Relaxed structures from a DFT study of B on Si's site next to N on Si's site in Si (Fd-3m)

They can include metastable forms and reference structures, such as a clean host or a free molecule. Learned potentials proposed many of the starting structures, and made any amorphous part.

A periodic cell (BNSi254), relaxed in HSE06:
256
Lattice="-10.8781 10.8781 10.8781 10.8781 -10.8781 10.8781 10.8781 10.8781 -10.8781" pbc="T T T"
Si 8.16 10.876 -8.155
Si 14.952 6.801 -6.802
Si 6.817 9.514 -6.781
Si 12.234 9.515 -6.798
Si 10.879 5.444 -5.428
Si 8.189 8.158 -5.41
Si 5.451 10.881 -5.432
Si 9.515 4.078 -4.08
Si 14.959 4.087 -4.072
Si 6.808 6.793 -4.077
Si 12.246 6.807 -4.062
Si 4.084 9.52 -4.079
Si 6.816 12.241 -4.07
Si 9.569 9.515 -4.03
Si 5.439 13.627 -2.75
Si 10.879 2.731 -2.714
Si 2.721 5.436 -2.722
Si 8.177 5.447 -2.711
Si 13.606 5.456 -2.703
Si 5.446 8.157 -2.721
Si 2.722 10.882 -2.722
Si 8.187 10.882 -2.697
Si 10.961 8.176 -2.635
Si 14.952 1.357 -1.358
Si 20.396 1.352 -1.354
Si 1.367 4.079 -1.354
Si 6.808 4.081 -1.365
Si 12.246 4.096 -1.351
Si 17.69 4.057 -1.373
Si 4.084 6.798 -1.361
Si 1.363 9.523 -1.358
Si 6.807 9.519 -1.359
Si 4.083 12.256 -1.378
Si 1.36 20.392 -1.362
Si 9.544 6.812 -1.347
Si 5.449 0.006 -0.001
Si 2.726 2.717 0.002
Si 8.189 2.749 -0.001
Si 13.598 2.723 0.003
Si 19.039 2.71 0.004
Si 0.009 5.436 0.004
Si 5.446 5.437 -0.001
Si 10.961 5.524 0.017
Si 2.721 8.158 0
Si 8.167 8.163 0.005
Si -0.004 10.877 0.002
Si 5.44 10.884 -0.01
Si 2.717 13.605 -0.012
Si 2.713 19.027 -0.001
Si 0.003 21.749 0.002
Si 1.358 1.362 1.361
Si 6.817 1.378 1.355
Si 12.234 1.36 1.356
Si 17.674 1.357 1.365
Si 4.084 4.08 1.362
Si 9.569 4.128 1.356
Si 14.962 4.087 1.354
Si 1.363 6.801 1.365
Si 6.807 6.799 1.36
Si 12.371 6.923 1.373
Si 4.083 9.519 1.36
Si 9.529 9.522 1.364
Si 1.359 12.242 1.356
Si 6.801 12.237 1.355
Si 4.077 14.958 1.354
Si 1.341 17.659 1.355
Si -1.361 20.391 1.362
Si 16.327 -2.72 2.726
Si 2.719 0 2.721
Si 8.16 0.004 2.717
Si 13.597 0.001 2.72
Si -0.005 2.724 2.722
Si 5.451 2.727 2.722
Si 10.88 2.726 2.72
Si 16.314 2.723 2.719
Si 2.722 5.437 2.724
Si 13.599 5.447 2.718
Si 8.187 5.462 2.723
Si 5.44 8.149 2.726
Si -0.004 8.161 2.719
Si 10.941 8.232 2.727
Si 2.718 10.878 2.72
Si 8.16 10.878 2.72
Si -0.006 13.596 2.72
Si 5.437 13.595 2.712
Si 2.715 16.315 2.717
Si -0.008 19.025 2.722
Si 9.518 -4.073 4.072
Si 6.796 -1.355 4.076
Si 12.236 -1.359 4.081
Si -1.363 1.363 4.083
Si 4.083 1.364 4.08
Si 9.515 1.364 4.082
Si 14.961 1.36 4.083
Si 1.357 4.082 4.083
Si 6.816 4.089 4.082
Si 12.24 4.084 4.076
Si -1.377 6.807 4.071
Si 4.083 6.781 4.097
Si 9.564 6.834 4.067
Si 1.359 9.515 4.083
Si 6.801 9.514 4.078
Si -1.365 12.235 4.076
Si 4.078 12.24 4.081
Si 9.498 12.25 4.092
Si 1.355 14.96 4.082
Si 6.792 14.957 4.072
Si -1.37 17.66 4.082
Si 10.871 -5.422 5.446
Si 2.72 -2.717 5.443
Si 8.161 -2.716 5.429
Si 13.604 -2.717 5.436
Si 0.002 0 5.445
Si 5.436 -0.001 5.443
Si 10.873 0.002 5.443
Si -2.725 2.731 5.437
Si 2.719 2.717 5.445
Si 13.597 2.726 5.437
Si -0.012 5.444 5.437
Si 10.882 5.446 5.435
Si 2.717 8.147 5.446
Si -2.804 8.176 5.355
Si 8.167 8.154 5.434
Si -0.006 10.878 5.437
Si 5.437 10.871 5.436
Si -2.727 13.593 5.435
Si 2.717 13.602 5.443
Si 8.142 13.605 5.446
Si -5.434 16.308 5.435
Si 5.435 16.314 5.429
Si 8.153 2.718 5.451
Si 5.439 5.409 5.469
Si 14.961 4.128 6.748
Si -1.409 9.515 6.748
Si 6.812 -4.093 6.776
Si 12.245 -4.073 6.798
Si 4.084 -1.365 6.806
Si 9.51 -1.362 6.807
Si 1.362 1.357 6.803
Si 6.79 1.352 6.816
Si 12.235 1.364 6.802
Si 4.083 4.029 6.848
Si -1.359 4.078 6.802
Si 9.519 4.083 6.798
Si -4.092 6.812 6.773
Si 1.356 6.782 6.809
Si 6.804 6.789 6.801
Si 12.25 6.834 6.753
Si 4.077 9.513 6.799
Si 9.523 9.515 6.794
Si -4.115 12.226 6.753
Si 1.355 12.241 6.802
Si 6.792 12.23 6.798
Si -6.796 14.953 6.794
Si 5.462 -2.742 8.135
Si -2.728 5.447 8.14
Si 13.594 5.462 8.13
Si -5.444 8.163 8.149
Si -0.03 8.158 8.128
Si 10.882 8.154 8.149
Si -2.743 10.882 8.13
Si -5.434 13.593 8.149
Si 10.871 -8.152 8.175
Si 8.164 -5.445 8.152
Si 10.887 -2.716 8.155
Si 2.721 -0.002 8.166
Si 8.142 -0.008 8.175
Si 5.422 2.636 8.243
Si 0.004 2.715 8.165
Si 10.866 2.718 8.164
Si 2.716 5.411 8.181
Si 8.15 5.421 8.167
Si 5.44 8.152 8.157
Si 2.715 10.876 8.156
Si 8.161 10.877 8.156
Si 5.435 13.588 8.155
Si 4.115 -4.069 9.528
Si 9.541 -4.093 9.505
Si 6.788 -1.396 9.528
Si 9.501 1.352 9.527
Si -4.074 4.081 9.508
Si 6.786 4.054 9.531
Si 12.234 4.089 9.501
Si -6.8 6.799 9.51
Si -1.362 6.793 9.508
Si 4.078 6.791 9.519
Si 9.516 6.789 9.513
Si -4.08 9.519 9.51
Si 1.341 9.514 9.5
Si 6.8 9.513 9.517
Si -6.794 12.237 9.516
Si -1.37 12.241 9.501
Si 1.493 -1.346 9.642
Si 4.065 1.227 9.642
Si -1.314 1.348 9.553
Si 1.372 4.034 9.553
Si 5.462 -5.462 10.855
Si 8.182 -2.742 10.855
Si 8.074 2.636 10.895
Si -2.711 2.715 10.873
Si -5.438 5.437 10.871
Si 0.004 5.43 10.873
Si 5.434 5.43 10.883
Si 10.848 5.409 10.877
Si -2.718 8.157 10.871
Si 2.713 8.158 10.868
Si 8.16 8.152 10.877
Si -0.008 10.881 10.866
Si 5.439 10.876 10.878
Si 3.064 -2.569 11.028
Si 5.289 -0.345 11.028
Si 0.063 0.007 10.951
Si 2.712 2.657 10.951
N 4.387 -1.668 11.93
Si 9.51 -6.791 12.236
Si 6.788 -4.069 12.201
Si 9.511 -1.365 12.232
Si 9.469 4.028 12.234
Si -1.355 4.075 12.235
Si 4.075 4.068 12.242
Si -4.078 6.798 12.233
Si 1.36 6.796 12.233
Si 6.798 6.791 12.238
Si -6.799 9.519 12.234
Si -1.361 9.52 12.232
Si 4.079 9.515 12.238
Si 6.675 1.227 12.252
Si 1.433 1.286 12.407
Si 5.289 -2.569 13.253
Si 8.142 -5.422 13.589
Si 8.151 -0.002 13.596
Si -0.007 2.727 13.629
Si 5.365 2.657 13.605
Si -2.717 5.436 13.596
Si 2.719 5.437 13.598
Si 8.135 5.411 13.601
Si -5.439 8.158 13.595
Si 0.003 8.161 13.591
B 2.378 0.341 13.939
Si 4.065 -3.955 14.824
Si 6.675 -1.346 14.824
Si 6.79 -6.782 14.949
Si 1.433 -1.19 14.884
Si 3.91 1.286 14.884
Si 6.763 4.034 14.945
Si 1.347 4.099 14.97
Si 4.084 6.796 14.956
Si 5.422 -5.354 16.233
Si 2.712 -2.646 16.254
Si -0.007 0.032 16.324
Si 5.365 0.007 16.254
Si 2.687 2.727 16.324
Si 4.075 -1.356 17.666
Si 1.347 1.372 17.697
Si -1.358 4.077 17.675
Si 2.719 0 19.035

A periodic cell (BNSi254, charge -1, net moment 1 μB), relaxed in HSE06:
256
Lattice="-10.8781 10.8781 10.8781 10.8781 -10.8781 10.8781 10.8781 10.8781 -10.8781" pbc="T T T"
Si 10.882 8.163 -8.163
Si 9.522 6.803 -6.803
Si 5.448 5.438 -5.43
Si 8.155 8.161 -5.446
Si 5.441 10.877 -5.437
Si 14.958 4.084 -4.075
Si 6.797 6.804 -4.081
Si 12.239 6.793 -4.09
Si 9.512 9.52 -4.09
Si 6.803 12.24 -4.075
Si 5.447 2.729 -2.721
Si 16.322 2.722 -2.718
Si 2.725 5.44 -2.719
Si 8.153 5.434 -2.725
Si 13.595 5.447 -2.712
Si 10.863 8.144 -2.743
Si 5.432 8.161 -2.722
Si 8.166 10.876 -2.712
Si 5.441 13.603 -2.718
Si 9.522 1.356 -1.356
Si 6.797 4.078 -1.355
Si 12.239 4.069 -1.366
Si 4.075 6.803 -1.356
Si 9.509 6.79 -1.369
Si 6.788 9.52 -1.366
Si 12.213 9.494 -1.382
Si 4.076 12.242 -1.362
Si 10.882 -0.004 0.004
Si 2.716 2.717 -0.009
Si 8.155 2.713 0.002
Si 13.601 2.717 0.001
Si 5.432 5.437 0.002
Si 10.863 5.416 -0.015
Si 8.135 8.144 -0.015
Si 2.715 8.163 0.004
Si 13.562 8.169 0.01
Si 10.888 10.844 0.01
Si 5.436 10.882 0.001
Si 2.714 13.616 -0.018
Si 17.684 1.363 1.348
Si 12.213 6.777 1.335
Si 9.496 9.494 1.335
Si 4.082 14.965 1.348
Si 1.351 1.368 1.356
Si 6.794 1.352 1.358
Si 12.242 1.356 1.364
Si 4.071 4.075 1.358
Si 9.512 4.069 1.361
Si 14.955 4.084 1.361
Si 1.351 6.8 1.359
Si 6.788 6.793 1.361
Si 4.075 9.523 1.364
Si 1.356 12.246 1.351
Si 6.803 12.236 1.361
Si 1.359 17.678 1.351
Si 2.723 0.004 2.714
Si 8.158 -0.005 2.719
Si 13.601 -0.005 2.723
Si 19.036 0 2.714
Si -0.018 2.738 2.714
Si 5.441 2.722 2.718
Si 10.879 2.717 2.723
Si 16.32 2.721 2.716
Si 2.714 5.439 2.719
Si 8.166 5.447 2.717
Si 13.591 5.448 2.713
Si -0.011 8.161 2.72
Si 5.436 8.16 2.723
Si 10.888 8.169 2.685
Si 2.714 10.882 2.723
Si 8.167 10.872 2.713
Si -0.009 13.595 2.716
Si 5.44 13.601 2.716
Si -2.719 16.319 2.725
Si 2.719 16.317 2.714
Si 1.364 -1.355 4.076
Si 6.806 -1.371 4.082
Si 12.229 -1.363 4.087
Si 17.673 -1.361 4.071
Si -1.363 1.364 4.076
Si 4.081 1.362 4.08
Si 9.515 1.357 4.083
Si 14.959 1.361 4.081
Si 1.348 4.087 4.082
Si 6.803 4.084 4.081
Si 12.239 4.084 4.077
Si -1.389 6.825 4.086
Si 4.076 6.797 4.083
Si 9.534 6.815 4.069
Si 1.356 9.51 4.087
Si 6.803 9.52 4.077
Si -1.373 12.239 4.08
Si 4.079 12.24 4.081
Si -4.082 14.955 4.082
Si 1.358 14.954 4.071
Si 5.444 -5.437 5.441
Si 2.723 -2.718 5.436
Si 8.168 -2.736 5.442
Si 13.594 -2.728 5.436
Si 0.001 0.004 5.436
Si 5.442 -0.003 5.44
Si -2.718 2.725 5.441
Si 2.716 2.723 5.44
Si 8.16 2.722 5.444
Si 13.594 2.721 5.442
Si -0.017 5.45 5.442
Si 5.441 5.441 5.444
Si 10.886 5.457 5.432
Si -2.768 8.2 5.425
Si 8.176 8.167 5.432
Si -0.009 10.875 5.436
Si 5.44 10.875 5.442
Si -2.721 13.607 5.448
Si 2.718 13.6 5.441
Si 0.001 16.315 5.432
Si 10.86 -0.005 5.457
Si 2.714 8.141 5.457
Si 12.256 6.887 6.713
Si 9.606 9.537 6.713
Si 6.797 -4.074 6.811
Si 12.235 -4.09 6.798
Si 4.077 -1.358 6.803
Si 9.487 -1.359 6.83
Si 14.949 -1.361 6.795
Si 1.361 1.358 6.803
Si 6.795 1.361 6.807
Si 12.226 1.363 6.806
Si -1.355 4.078 6.811
Si 4.079 4.076 6.807
Si 9.523 4.091 6.797
Si 14.958 4.088 6.795
Si -4.083 6.81 6.795
Si 1.36 6.768 6.83
Si 6.81 6.804 6.797
Si -1.371 9.516 6.798
Si 4.082 9.507 6.806
Si -4.083 12.241 6.796
Si 1.358 12.23 6.795
Si 6.807 12.239 6.795
Si -6.797 14.955 6.796
Si -1.355 14.956 6.797
Si 13.595 5.491 8.107
Si -5.453 8.2 8.11
Si 10.892 8.173 8.132
Si 8.21 10.876 8.107
Si 8.163 -5.44 8.157
Si 5.431 -2.711 8.177
Si 10.869 -2.725 8.16
Si 2.713 -0.006 8.167
Si 8.107 -0.002 8.21
Si 13.592 0 8.158
Si 0.008 2.713 8.177
Si 5.435 2.716 8.168
Si 10.861 2.723 8.169
Si -2.722 5.444 8.157
Si 2.717 5.388 8.21
Si 8.156 5.438 8.163
Si -0.006 8.15 8.16
Si 5.442 8.142 8.169
Si -2.719 10.884 8.159
Si 2.719 10.873 8.158
Si 0.001 13.591 8.156
Si 6.797 -6.787 9.523
Si 12.235 -6.799 9.507
Si 4.069 -4.063 9.534
Si 9.499 -4.07 9.528
Si 12.229 -1.36 9.519
Si -1.344 1.35 9.534
Si 4.075 1.356 9.53
Si 9.489 1.367 9.544
Si -4.068 4.078 9.523
Si 6.795 4.076 9.529
Si 12.238 4.111 9.487
Si -6.792 6.825 9.489
Si -1.351 6.78 9.528
Si 4.086 6.77 9.544
Si 9.527 6.808 9.499
Si -4.08 9.516 9.507
Si 1.359 9.51 9.519
Si 6.83 9.519 9.487
Si -6.798 12.239 9.505
Si 4.083 12.235 9.516
Si 6.712 -1.341 9.606
Si 1.378 3.993 9.606
Si 8.168 -8.155 10.861
Si 5.431 -5.421 10.886
Si 10.869 -5.438 10.872
Si 8.132 -2.705 10.892
Si 10.867 0.001 10.88
Si -2.702 2.713 10.886
Si 8.11 2.706 10.919
Si -5.436 5.449 10.861
Si 0.014 5.413 10.892
Si 5.425 5.391 10.919
Si 10.872 5.441 10.869
Si -2.719 8.15 10.872
Si 2.72 8.148 10.88
Si -8.158 8.161 10.867
Si 8.159 8.153 10.869
Si -5.442 10.875 10.869
Si 5.457 10.873 10.86
Si 5.305 0.013 11.007
Si 2.732 2.586 11.007
Si 9.487 -6.767 12.238
Si 9.502 -1.35 12.248
Si 9.507 4.079 12.235
Si -4.048 6.768 12.238
Si 1.369 6.783 12.248
Si 6.798 6.788 12.235
Si -6.791 9.51 12.234
Si -1.359 9.51 12.237
Si 4.087 9.515 12.229
Si 9.519 9.518 12.229
Si 6.712 -3.991 12.257
Si 6.72 1.38 12.316
Si -1.272 3.993 12.257
Si 4.099 4.001 12.316
Si 3.731 -1.21 12.387
Si 1.509 1.012 12.387
N 2.383 -0.336 13.261
Si 8.107 -5.387 13.595
Si 5.305 -2.59 13.61
Si 8.131 0.005 13.602
Si 0.129 2.586 13.61
Si -2.668 5.388 13.595
Si 2.724 5.412 13.602
Si -5.421 8.141 13.592
Si 0.002 8.148 13.598
Si 5.436 8.15 13.594
Si 5.348 2.629 13.794
Si 1.509 -1.21 14.609
Si 6.795 -6.79 14.958
Si 4.075 -4.067 14.954
Si 6.72 -1.281 14.977
Si -1.348 1.356 14.953
Si 1.437 4.001 14.977
Si -4.071 4.076 14.958
Si -6.795 6.797 14.954
Si -1.334 6.77 14.964
Si 4.08 6.786 14.958
B 4.379 1.66 15.257
Si 2.732 -2.59 16.183
Si 0.129 0.013 16.183
Si 5.348 0.197 16.226
Si 2.916 2.629 16.226
Si 5.435 -5.43 16.314
Si -2.711 2.716 16.313
Si 0.041 5.391 16.303
Si 4.099 -1.282 17.598
Si 1.437 1.381 17.598
Si -1.349 4.076 17.673
Si 2.724 0.005 19.009
Si 0.041 2.706 18.989
Si 1.369 -1.349 20.38
Si -1.335 1.367 20.367
Si 0.002 0.001 21.745

A periodic cell (BNSi254), relaxed in DD-r2SCAN (8.5% exact exchange):
256
Lattice="-10.8755 10.8755 10.8755 10.8755 -10.8755 10.8755 10.8755 10.8755 -10.8755" pbc="T T T"
Si 9.515 9.511 -9.513
Si 8.158 10.874 -8.151
Si 14.948 6.8 -6.799
Si 6.814 9.513 -6.778
Si 12.231 9.513 -6.795
Si 10.876 5.444 -5.425
Si 8.186 8.157 -5.407
Si 5.449 10.879 -5.429
Si 9.512 4.078 -4.078
Si 14.955 4.087 -4.069
Si 6.806 6.793 -4.075
Si 12.242 6.806 -4.06
Si 4.083 9.519 -4.077
Si 6.813 12.239 -4.067
Si 9.565 9.513 -4.029
Si 10.876 2.731 -2.712
Si 2.719 5.435 -2.721
Si 8.174 5.447 -2.709
Si 13.602 5.455 -2.701
Si 5.443 8.156 -2.719
Si 2.72 10.88 -2.72
Si 8.184 10.879 -2.695
Si 5.438 13.624 -2.748
Si 10.957 8.174 -2.634
Si 4.082 1.36 -1.361
Si 14.948 1.357 -1.356
Si 20.391 1.353 -1.352
Si 1.366 4.079 -1.352
Si 6.806 4.081 -1.363
Si 17.685 4.058 -1.371
Si 4.082 6.796 -1.36
Si 1.362 9.522 -1.356
Si 6.804 9.518 -1.358
Si 4.082 12.254 -1.376
Si 1.36 20.388 -1.361
Si 12.242 4.096 -1.35
Si 9.541 6.811 -1.345
Si 5.447 0.007 0
Si 16.313 -0.001 0.001
Si 2.725 2.717 0.003
Si 8.186 2.749 0.001
Si 13.594 2.723 0.004
Si 19.034 2.71 0.005
Si 0.008 5.436 0.005
Si 5.444 5.437 0
Si 10.957 5.522 0.018
Si 2.72 8.157 0.001
Si 8.165 8.162 0.006
Si -0.004 10.876 0.004
Si 5.438 10.882 -0.008
Si 2.716 13.603 -0.011
Si 2.712 19.023 0
Si 0.002 21.745 0.003
Si 4.078 -1.359 1.357
Si 9.515 -1.357 1.356
Si 14.953 -1.362 1.361
Si 1.357 1.362 1.362
Si 6.814 1.378 1.357
Si 12.23 1.361 1.357
Si 17.67 1.357 1.365
Si 4.083 4.08 1.363
Si 9.565 4.127 1.358
Si 14.958 4.086 1.356
Si 1.361 6.8 1.365
Si 6.804 6.799 1.362
Si 12.365 6.921 1.375
Si 4.081 9.517 1.361
Si 9.526 9.521 1.364
Si 1.358 12.24 1.357
Si 6.799 12.235 1.356
Si 4.076 14.955 1.355
Si 1.341 17.656 1.357
Si 5.437 -2.719 2.718
Si 16.322 -2.719 2.726
Si 2.718 0.001 2.721
Si 8.158 0.005 2.718
Si 13.593 0.002 2.72
Si -0.005 2.724 2.722
Si 5.449 2.727 2.723
Si 10.877 2.726 2.721
Si 16.31 2.723 2.719
Si 2.72 5.437 2.724
Si 13.595 5.447 2.719
Si 8.184 5.461 2.724
Si 5.438 8.148 2.726
Si -0.005 8.16 2.719
Si 10.936 8.23 2.728
Si 2.717 10.877 2.72
Si 8.157 10.877 2.72
Si -0.007 13.593 2.721
Si 5.435 13.592 2.713
Si 2.714 16.312 2.718
Si -0.008 19.021 2.723
Si 9.516 -4.072 4.072
Si 14.957 -4.08 4.079
Si 6.794 -1.354 4.077
Si 12.232 -1.358 4.081
Si -1.363 1.363 4.084
Si 4.081 1.364 4.08
Si 9.512 1.364 4.083
Si 14.957 1.361 4.083
Si 1.356 4.082 4.084
Si 6.813 4.089 4.083
Si 12.237 4.084 4.077
Si -1.377 6.806 4.072
Si 4.081 6.78 4.097
Si 9.56 6.833 4.068
Si 1.358 9.513 4.083
Si 6.799 9.512 4.079
Si -1.365 12.233 4.077
Si 4.077 12.237 4.081
Si 9.497 12.247 4.091
Si 1.355 14.958 4.083
Si 6.791 14.954 4.072
Si -1.37 17.657 4.083
Si 10.868 -5.421 5.445
Si 2.719 -2.716 5.443
Si 8.159 -2.715 5.43
Si 13.6 -2.716 5.436
Si 0.001 0.001 5.445
Si 5.434 0 5.443
Si 10.87 0.003 5.444
Si -2.725 2.731 5.437
Si 2.718 2.717 5.445
Si 13.593 2.726 5.437
Si -0.012 5.444 5.437
Si 10.879 5.446 5.435
Si 2.715 8.146 5.446
Si -2.803 8.174 5.357
Si 8.165 8.153 5.435
Si -0.007 10.877 5.437
Si 5.435 10.87 5.436
Si -2.727 13.591 5.435
Si 2.716 13.6 5.444
Si 8.14 13.601 5.445
Si -5.434 16.305 5.435
Si 5.434 16.311 5.43
Si 8.151 2.718 5.451
Si 5.438 5.409 5.468
Si 14.956 4.127 6.748
Si -1.408 9.514 6.749
Si 6.809 -4.091 6.777
Si 12.241 -4.072 6.798
Si 4.083 -1.364 6.806
Si 9.507 -1.361 6.806
Si 1.361 1.357 6.803
Si 6.788 1.352 6.815
Si 12.231 1.364 6.801
Si 4.081 4.029 6.847
Si -1.359 4.078 6.801
Si 9.516 4.082 6.797
Si -4.092 6.811 6.773
Si 1.356 6.781 6.808
Si 6.802 6.788 6.8
Si 12.246 6.833 6.754
Si 4.076 9.512 6.799
Si 9.521 9.514 6.793
Si -4.114 12.224 6.754
Si 1.354 12.239 6.801
Si 6.791 12.229 6.798
Si -6.795 14.949 6.793
Si 5.459 -2.74 8.136
Si -2.728 5.447 8.14
Si 13.59 5.461 8.13
Si -5.443 8.162 8.149
Si -0.03 8.157 8.128
Si 10.879 8.153 8.149
Si -2.742 10.88 8.13
Si -5.434 13.591 8.149
Si 10.868 -8.15 8.174
Si 8.162 -5.443 8.152
Si 10.884 -2.715 8.155
Si 2.72 -0.001 8.166
Si 8.139 -0.008 8.175
Si 5.42 2.637 8.241
Si 0.003 2.715 8.165
Si 10.863 2.718 8.163
Si 2.715 5.41 8.18
Si 8.148 5.421 8.166
Si 5.438 8.151 8.156
Si -8.157 10.876 8.156
Si 2.714 10.874 8.156
Si 8.159 10.875 8.154
Si 5.434 13.586 8.155
Si 4.112 -4.066 9.529
Si 9.537 -4.091 9.504
Si 6.785 -1.393 9.529
Si 9.498 1.352 9.526
Si -4.074 4.081 9.507
Si 6.784 4.054 9.53
Si 12.231 4.089 9.5
Si -6.799 6.798 9.509
Si -1.362 6.793 9.508
Si 4.077 6.79 9.518
Si 9.513 6.788 9.512
Si -4.079 9.518 9.509
Si 1.341 9.513 9.5
Si 6.798 9.512 9.516
Si -1.37 12.239 9.501
Si 1.49 -1.345 9.64
Si 4.063 1.229 9.64
Si -1.315 1.348 9.552
Si 1.37 4.034 9.552
Si 5.459 -5.459 10.855
Si 8.178 -2.74 10.855
Si 0.061 0.008 10.949
Si 8.073 2.637 10.893
Si -2.711 2.715 10.872
Si 2.711 2.658 10.949
Si -5.437 5.437 10.87
Si 0.004 5.43 10.872
Si 5.432 5.43 10.881
Si 10.846 5.409 10.876
Si -2.718 8.156 10.87
Si 2.712 8.156 10.867
Si 8.157 8.151 10.876
Si -0.008 10.879 10.865
Si 3.059 -2.567 11.028
Si 5.286 -0.34 11.028
N 4.385 -1.666 11.93
Si 9.507 -6.789 12.234
Si 6.785 -4.066 12.202
Si 9.508 -1.364 12.231
Si 9.467 4.029 12.233
Si -1.355 4.074 12.233
Si 4.074 4.068 12.24
Si -4.077 6.796 12.231
Si 1.359 6.796 12.232
Si 6.796 6.79 12.237
Si 6.674 1.229 12.25
Si 1.436 1.283 12.404
Si 5.286 -2.567 13.255
Si 8.139 -5.42 13.587
Si 8.148 0 13.594
Si -0.006 2.725 13.626
Si 5.364 2.658 13.603
Si -2.716 5.435 13.594
Si 2.718 5.437 13.596
Si 8.133 5.411 13.599
Si 0.002 8.159 13.589
B 2.383 0.337 13.931
Si 4.063 -3.955 14.824
Si 6.674 -1.344 14.824
Si 6.788 -6.78 14.947
Si 1.436 -1.191 14.878
Si 3.91 1.283 14.878
Si 6.762 4.034 14.943
Si 1.347 4.098 14.967
Si 5.421 -5.354 16.232
Si 2.711 -2.646 16.253
Si -0.006 0.031 16.32
Si 5.365 0.008 16.253
Si 2.688 2.725 16.32
Si 4.074 -1.355 17.663
Si 1.347 1.372 17.692
Si -1.358 4.077 17.672
